Relaxed structures: In0.3125Ga0.6875As0.375Sb0.625/In0.5625Al0.4375As0.5Sb0.5 on InAs(001)

Each layer is strained to the substrate's lattice, and an alloy is one quasirandom cell.

A superlattice of the two layers (Al10As23Ga18In20Sb25), relaxed in r2SCAN:
96
Lattice="8.6069 0 0 0 8.6069 0 0 0 36.6711" pbc="T T T"
Ga 4.218 4.319 0.734
Ga 0.113 0.036 0.799
Ga 0.074 4.259 0.814
Ga 4.196 8.592 0.752
Sb 6.438 0.007 2.208
As 2.173 0.098 2.191
As 2.185 4.188 2.185
Sb 6.407 4.293 2.261
In 2.229 6.456 3.619
Ga 2.191 2.129 3.66
Ga 6.342 6.481 3.728
Ga 6.423 2.123 3.787
As 0.022 2.145 5.028
As 4.29 2.057 5.145
Sb 8.511 6.447 5.17
As 4.375 6.549 5.191
Ga 4.332 0.004 6.62
In 4.339 4.297 6.621
In 8.578 0.132 6.729
In 8.567 4.156 6.732
Sb 2.271 8.559 8.266
Sb 6.334 0.05 8.399
Sb 2.181 4.364 8.357
Sb 6.414 4.255 8.499
Ga 2.17 6.485 9.883
Ga 6.439 6.479 9.949
In 2.261 2.134 9.986
Ga 6.314 2.129 10.062
Sb 8.531 2.133 11.534
Sb 0.038 6.478 11.476
Sb 4.269 6.458 11.489
As 4.356 2.151 11.555
Ga 4.246 0.111 12.948
Ga 4.24 4.194 12.957
Ga 0.074 4.303 13.046
Ga 0.07 0.002 13.072
As 2.205 0.118 14.368
As 2.195 4.185 14.391
Sb 6.408 0.012 14.502
Sb 6.416 4.295 14.498
In 2.299 6.473 15.794
Ga 2.185 2.129 15.867
Ga 6.273 6.459 15.996
Ga 6.435 2.152 16.059
As 0.055 2.128 17.257
Sb 8.547 6.481 17.295
As 4.26 2.141 17.387
As 4.334 6.474 17.514
Al 4.302 0.044 18.834
Al 4.242 4.271 18.754
In 0.003 0.095 18.949
In 0.095 4.211 18.854
As 2.304 0.001 20.294
As 6.307 0.088 20.348
As 2.307 4.303 20.267
Sb 6.353 4.205 20.373
In 2.254 2.162 21.81
In 2.286 6.443 21.84
Al 6.382 2.021 21.871
In 6.353 6.549 21.943
Sb 8.549 2.101 23.387
Sb 0.05 6.504 23.52
Sb 4.393 2.211 23.582
As 4.282 6.405 23.585
Al 4.333 4.427 25.05
In 8.561 4.258 25.156
In 4.248 8.518 25.163
In 0.093 0.055 25.288
Sb 2.278 4.23 26.711
As 2.225 0.071 26.831
Sb 6.313 4.353 26.825
Sb 6.418 8.575 26.91
Al 2.331 2.059 28.27
Al 6.274 2.173 28.36
In 2.2 6.521 28.356
Al 6.409 6.446 28.481
Sb 0.023 2.15 29.636
As 8.529 6.48 29.744
As 4.276 2.12 29.859
As 4.383 6.479 29.94
Al 4.245 4.292 31.198
Al 4.327 0.006 31.305
In 0.072 4.385 31.293
In 8.558 8.552 31.356
As 2.294 4.352 32.686
As 2.264 8.559 32.677
As 6.321 0.035 32.841
Sb 6.346 4.241 32.836
In 2.172 2.148 34.138
Al 6.424 2.028 34.296
In 2.303 6.459 34.299
In 6.309 6.527 34.482
Sb 4.327 2.135 35.885
Sb 8.572 2.137 35.867
Sb 0.068 6.455 35.996
As 4.229 6.469 36.104
